Relaxed structures from a DFT study of N2 adsorbed on bare Rh(111)

They can include metastable forms and reference structures, such as a clean host or a free molecule. Learned potentials proposed many of the starting structures, and made any amorphous part.

A slab (N2Rh64), relaxed in r2SCAN+rVV10 with the first 32 atoms held:
66
Lattice="10.7142 0 0 -5.3571 9.2788 0 0 0 23" pbc="T T F"
Rh 0 1.546 5
Rh 2.679 1.546 5
Rh 5.357 1.546 5
Rh 8.036 1.546 5
Rh -1.339 3.866 5
Rh 1.339 3.866 5
Rh 4.018 3.866 5
Rh 6.696 3.866 5
Rh -2.679 6.186 5
Rh 0 6.186 5
Rh 2.679 6.186 5
Rh 5.357 6.186 5
Rh -4.018 8.506 5
Rh -1.339 8.506 5
Rh 1.339 8.506 5
Rh 4.018 8.506 5
Rh 1.339 0.773 7.187
Rh 4.018 0.773 7.187
Rh 6.696 0.773 7.187
Rh 9.375 0.773 7.187
Rh 0 3.093 7.187
Rh 2.679 3.093 7.187
Rh 5.357 3.093 7.187
Rh 8.036 3.093 7.187
Rh -1.339 5.413 7.187
Rh 1.339 5.413 7.187
Rh 4.018 5.413 7.187
Rh 6.696 5.413 7.187
Rh -2.679 7.732 7.187
Rh 0 7.732 7.187
Rh 2.679 7.732 7.187
Rh 5.357 7.732 7.187
Rh 8.031 0.002 9.334
Rh 1.334 2.323 9.334
Rh 4.013 2.322 9.334
Rh 6.694 2.328 9.335
Rh 9.368 2.328 9.335
Rh -0.01 4.645 9.333
Rh 2.674 4.642 9.334
Rh 5.357 4.644 9.334
Rh 1.328 6.961 9.336
Rh 4.02 6.96 9.334
Rh -2.683 9.277 9.334
Rh -0.008 9.276 9.335
Rh 5.357 9.276 9.334
Rh -2.683 4.655 9.358
Rh -4.014 6.957 9.357
Rh -1.355 6.955 9.358
Rh 8.027 1.548 11.488
Rh -0.008 1.551 11.486
Rh 2.671 1.555 11.488
Rh 5.349 1.551 11.489
Rh -1.334 3.85 11.486
Rh 1.334 3.869 11.489
Rh 4.007 3.869 11.488
Rh 6.676 3.854 11.483
Rh 0.016 6.189 11.486
Rh 2.67 6.19 11.487
Rh 5.324 6.189 11.486
Rh -4.037 8.532 11.486
Rh -1.339 8.529 11.483
Rh 1.334 8.512 11.488
Rh 4.005 8.513 11.488
Rh -2.685 6.189 11.669
N -2.693 6.198 13.586
N -2.694 6.202 14.695

A slab (N2Rh64), relaxed in r2SCAN+rVV10 with the first 32 atoms held:
66
Lattice="10.7142 0 0 -5.3571 9.2788 0 0 0 23" pbc="T T F"
Rh 0 1.546 5
Rh 2.679 1.546 5
Rh 5.357 1.546 5
Rh 8.036 1.546 5
Rh -1.339 3.866 5
Rh 1.339 3.866 5
Rh 4.018 3.866 5
Rh 6.696 3.866 5
Rh -2.679 6.186 5
Rh 0 6.186 5
Rh 2.679 6.186 5
Rh 5.357 6.186 5
Rh -4.018 8.506 5
Rh -1.339 8.506 5
Rh 1.339 8.506 5
Rh 4.018 8.506 5
Rh 1.339 0.773 7.187
Rh 4.018 0.773 7.187
Rh 6.696 0.773 7.187
Rh 9.375 0.773 7.187
Rh 0 3.093 7.187
Rh 2.679 3.093 7.187
Rh 5.357 3.093 7.187
Rh 8.036 3.093 7.187
Rh -1.339 5.413 7.187
Rh 1.339 5.413 7.187
Rh 4.018 5.413 7.187
Rh 6.696 5.413 7.187
Rh -2.679 7.732 7.187
Rh 0 7.732 7.187
Rh 2.679 7.732 7.187
Rh 5.357 7.732 7.187
Rh 2.681 0.001 9.334
Rh 10.704 0.002 9.336
Rh 1.335 2.322 9.334
Rh 4.018 2.317 9.334
Rh 6.693 2.317 9.334
Rh 9.367 2.317 9.335
Rh -0.002 4.648 9.335
Rh 2.672 4.648 9.335
Rh 5.353 4.642 9.334
Rh 8.031 4.642 9.334
Rh -1.339 6.963 9.334
Rh 4.008 6.965 9.334
Rh 6.692 6.962 9.334
Rh 1.335 6.975 9.358
Rh 0.005 9.276 9.357
Rh 2.663 9.275 9.358
Rh -0.005 1.553 11.488
Rh 2.666 1.554 11.488
Rh 5.338 1.573 11.486
Rh 8.036 1.569 11.483
Rh -1.347 3.871 11.489
Rh 1.331 3.867 11.488
Rh 4.01 3.871 11.487
Rh 6.689 3.874 11.489
Rh -2.689 6.188 11.489
Rh -0.02 6.174 11.483
Rh 2.684 6.17 11.486
Rh 5.352 6.189 11.489
Rh -4.026 8.51 11.487
Rh -1.372 8.509 11.486
Rh 4.034 8.509 11.486
Rh 1.334 8.509 11.669
N 1.324 8.519 13.586
N 1.321 8.525 14.695

A slab (N2Rh64), relaxed in r2SCAN+rVV10 with the first 32 atoms held:
66
Lattice="10.7142 0 0 -5.3571 9.2788 0 0 0 23" pbc="T T F"
Rh 0 1.546 5
Rh 2.679 1.546 5
Rh 5.357 1.546 5
Rh 8.036 1.546 5
Rh -1.339 3.866 5
Rh 1.339 3.866 5
Rh 4.018 3.866 5
Rh 6.696 3.866 5
Rh -2.679 6.186 5
Rh 0 6.186 5
Rh 2.679 6.186 5
Rh 5.357 6.186 5
Rh -4.018 8.506 5
Rh -1.339 8.506 5
Rh 1.339 8.506 5
Rh 4.018 8.506 5
Rh 1.339 0.773 7.187
Rh 4.018 0.773 7.187
Rh 6.696 0.773 7.187
Rh 9.375 0.773 7.187
Rh 0 3.093 7.187
Rh 2.679 3.093 7.187
Rh 5.357 3.093 7.187
Rh 8.036 3.093 7.187
Rh -1.339 5.413 7.187
Rh 1.339 5.413 7.187
Rh 4.018 5.413 7.187
Rh 6.696 5.413 7.187
Rh -2.679 7.732 7.187
Rh 0 7.732 7.187
Rh 2.679 7.732 7.187
Rh 5.357 7.732 7.187
Rh -0.002 0.008 9.335
Rh 2.671 0.008 9.335
Rh 5.352 0.003 9.334
Rh 8.031 0.003 9.334
Rh -1.339 2.324 9.334
Rh 4.008 2.325 9.333
Rh 6.691 2.322 9.334
Rh -2.676 4.641 9.334
Rh 5.346 4.641 9.336
Rh -1.34 6.956 9.334
Rh 1.335 6.957 9.334
Rh 4.009 6.957 9.335
Rh 6.692 6.962 9.334
Rh 1.335 2.335 9.357
Rh 0.004 4.637 9.357
Rh 2.663 4.635 9.358
Rh -0.02 1.534 11.483
Rh 2.684 1.53 11.486
Rh 5.352 1.549 11.489
Rh 8.024 1.549 11.489
Rh -1.372 3.869 11.486
Rh 4.034 3.869 11.486
Rh 6.688 3.871 11.487
Rh -2.691 6.193 11.488
Rh -0.02 6.213 11.486
Rh 2.679 6.209 11.483
Rh 5.352 6.192 11.488
Rh -4.026 8.507 11.488
Rh -1.347 8.51 11.487
Rh 1.332 8.514 11.489
Rh 4.01 8.51 11.489
Rh 1.333 3.869 11.669
N 1.314 3.871 13.586
N 1.304 3.869 14.695

A slab (N2Rh64), relaxed in rev-vdW-DF2 with the first 32 atoms held:
66
Lattice="10.7806 0 0 -5.3903 9.3363 0 0 0 23.1426" pbc="T T F"
Rh 0 1.556 5.031
Rh 2.696 1.556 5.031
Rh 5.39 1.556 5.031
Rh 8.086 1.556 5.031
Rh -1.347 3.89 5.031
Rh 1.347 3.89 5.031
Rh 4.043 3.89 5.031
Rh 6.737 3.89 5.031
Rh -2.696 6.224 5.031
Rh 0 6.224 5.031
Rh 2.696 6.224 5.031
Rh 5.39 6.224 5.031
Rh -4.043 8.559 5.031
Rh -1.347 8.559 5.031
Rh 1.347 8.559 5.031
Rh 4.043 8.559 5.031
Rh 1.347 0.778 7.232
Rh 4.043 0.778 7.232
Rh 6.737 0.778 7.232
Rh 9.433 0.778 7.232
Rh 0 3.112 7.232
Rh 2.696 3.112 7.232
Rh 5.39 3.112 7.232
Rh 8.086 3.112 7.232
Rh -1.347 5.447 7.232
Rh 1.347 5.447 7.232
Rh 4.043 5.447 7.232
Rh 6.738 5.447 7.232
Rh -2.696 7.78 7.232
Rh 0 7.78 7.232
Rh 2.696 7.78 7.232
Rh 5.39 7.78 7.232
Rh 10.776 0.003 9.393
Rh -1.351 2.342 9.394
Rh 1.34 2.342 9.395
Rh 4.037 2.337 9.394
Rh 6.732 2.337 9.394
Rh -2.697 4.673 9.393
Rh -0.005 4.684 9.417
Rh 2.685 4.674 9.393
Rh 5.384 4.671 9.394
Rh -4.042 7.004 9.394
Rh -1.344 7 9.417
Rh 1.331 6.998 9.417
Rh 4.031 7.005 9.395
Rh -2.697 9.335 9.394
Rh -0.005 9.335 9.394
Rh 2.686 9.335 9.394
Rh -0.008 1.558 11.559
Rh 2.687 1.56 11.558
Rh 5.382 1.565 11.56
Rh 8.077 1.56 11.559
Rh -1.368 3.878 11.554
Rh 1.353 3.875 11.556
Rh 4.037 3.893 11.56
Rh 6.726 3.893 11.56
Rh -2.729 6.228 11.557
Rh 2.712 6.227 11.556
Rh 5.382 6.229 11.558
Rh -4.055 8.566 11.56
Rh -1.367 8.585 11.557
Rh 1.348 8.582 11.554
Rh 4.037 8.565 11.56
Rh -0.006 6.228 11.736
N -0.021 6.237 13.662
N -0.027 6.241 14.779

A slab (N2Rh64), relaxed in vdW-DF2 with the first 32 atoms held:
66
Lattice="11.1738 0 0 -5.5869 9.6768 0 0 0 23.9867" pbc="T T F"
Rh 0 1.612 5.214
Rh 2.794 1.612 5.214
Rh 5.587 1.612 5.214
Rh 8.381 1.612 5.214
Rh -1.396 4.032 5.214
Rh 1.396 4.032 5.214
Rh 4.19 4.032 5.214
Rh 6.983 4.032 5.214
Rh -2.794 6.451 5.214
Rh 0 6.451 5.214
Rh 2.794 6.451 5.214
Rh 5.587 6.451 5.214
Rh -4.19 8.871 5.214
Rh -1.396 8.871 5.214
Rh 1.396 8.871 5.214
Rh 4.19 8.871 5.214
Rh 1.396 0.806 7.495
Rh 4.19 0.806 7.495
Rh 6.983 0.806 7.495
Rh 9.777 0.806 7.495
Rh 0 3.226 7.495
Rh 2.794 3.226 7.495
Rh 5.587 3.226 7.495
Rh 8.381 3.226 7.495
Rh -1.396 5.645 7.495
Rh 1.396 5.645 7.495
Rh 4.19 5.645 7.495
Rh 6.983 5.645 7.495
Rh -2.794 8.064 7.495
Rh 0 8.064 7.495
Rh 2.794 8.064 7.495
Rh 5.587 8.064 7.495
Rh 11.171 0.002 9.732
Rh -1.397 2.428 9.733
Rh 1.39 2.428 9.733
Rh 4.187 2.421 9.733
Rh 6.98 2.421 9.733
Rh -2.792 4.843 9.732
Rh 2.785 4.844 9.731
Rh 5.583 4.841 9.733
Rh -4.186 7.259 9.732
Rh 4.179 7.26 9.733
Rh -2.792 9.673 9.732
Rh -0.003 9.673 9.733
Rh 2.786 9.673 9.733
Rh -0.003 4.858 9.764
Rh -1.387 7.252 9.764
Rh 1.378 7.25 9.764
Rh -0.005 1.612 11.979
Rh 2.788 1.616 11.979
Rh 5.582 1.62 11.98
Rh 8.374 1.616 11.982
Rh -1.416 4.014 11.972
Rh 1.407 4.011 11.975
Rh 4.188 4.033 11.98
Rh 6.974 4.033 11.98
Rh -2.829 6.453 11.976
Rh 2.818 6.453 11.975
Rh 5.581 6.455 11.979
Rh -4.201 8.877 11.98
Rh -1.416 8.9 11.976
Rh 1.402 8.897 11.972
Rh 4.188 8.876 11.98
Rh -0.004 6.454 12.192
N -0.007 6.456 14.194
N -0.002 6.453 15.31

A slab (N2Rh64), relaxed in RPBE with the first 32 atoms held:
66
Lattice="10.8985 0 0 -5.4492 9.4384 0 0 0 23.3956" pbc="T T F"
Rh 0 1.573 5.086
Rh 2.725 1.573 5.086
Rh 5.449 1.573 5.086
Rh 8.174 1.573 5.086
Rh -1.362 3.933 5.086
Rh 1.362 3.933 5.086
Rh 4.087 3.933 5.086
Rh 6.811 3.933 5.086
Rh -2.725 6.292 5.086
Rh 0 6.292 5.086
Rh 2.725 6.292 5.086
Rh 5.449 6.292 5.086
Rh -4.087 8.652 5.086
Rh -1.362 8.652 5.086
Rh 1.362 8.652 5.086
Rh 4.087 8.652 5.086
Rh 1.362 0.786 7.311
Rh 4.087 0.786 7.311
Rh 6.811 0.786 7.311
Rh 9.536 0.786 7.311
Rh 0 3.146 7.311
Rh 2.725 3.146 7.311
Rh 5.449 3.146 7.311
Rh 8.174 3.146 7.311
Rh -1.362 5.506 7.311
Rh 1.362 5.506 7.311
Rh 4.087 5.506 7.311
Rh 6.811 5.506 7.311
Rh -2.725 7.865 7.311
Rh 0 7.865 7.311
Rh 2.725 7.865 7.311
Rh 5.449 7.865 7.311
Rh 2.722 -0.001 9.493
Rh 5.442 0 9.493
Rh 8.162 -0.001 9.493
Rh 10.891 0.004 9.491
Rh -1.368 2.37 9.493
Rh 1.352 2.37 9.494
Rh 4.079 2.364 9.492
Rh 6.803 2.364 9.492
Rh -2.728 4.725 9.492
Rh -0.008 4.74 9.521
Rh 2.712 4.726 9.491
Rh 5.441 4.724 9.492
Rh -4.088 7.082 9.493
Rh -1.358 7.076 9.52
Rh 1.341 7.075 9.521
Rh 4.073 7.082 9.494
Rh -0.01 1.575 11.68
Rh 2.714 1.579 11.679
Rh 5.438 1.584 11.681
Rh 8.163 1.579 11.681
Rh -1.386 3.919 11.675
Rh 1.367 3.916 11.678
Rh 4.08 3.937 11.682
Rh 6.797 3.937 11.681
Rh -2.764 6.297 11.678
Rh 2.742 6.297 11.678
Rh 5.438 6.299 11.679
Rh -4.102 8.661 11.681
Rh -1.386 8.683 11.678
Rh 1.362 8.68 11.675
Rh 4.08 8.66 11.681
Rh -0.009 6.298 11.901
N -0.019 6.304 13.841
N -0.024 6.307 14.963
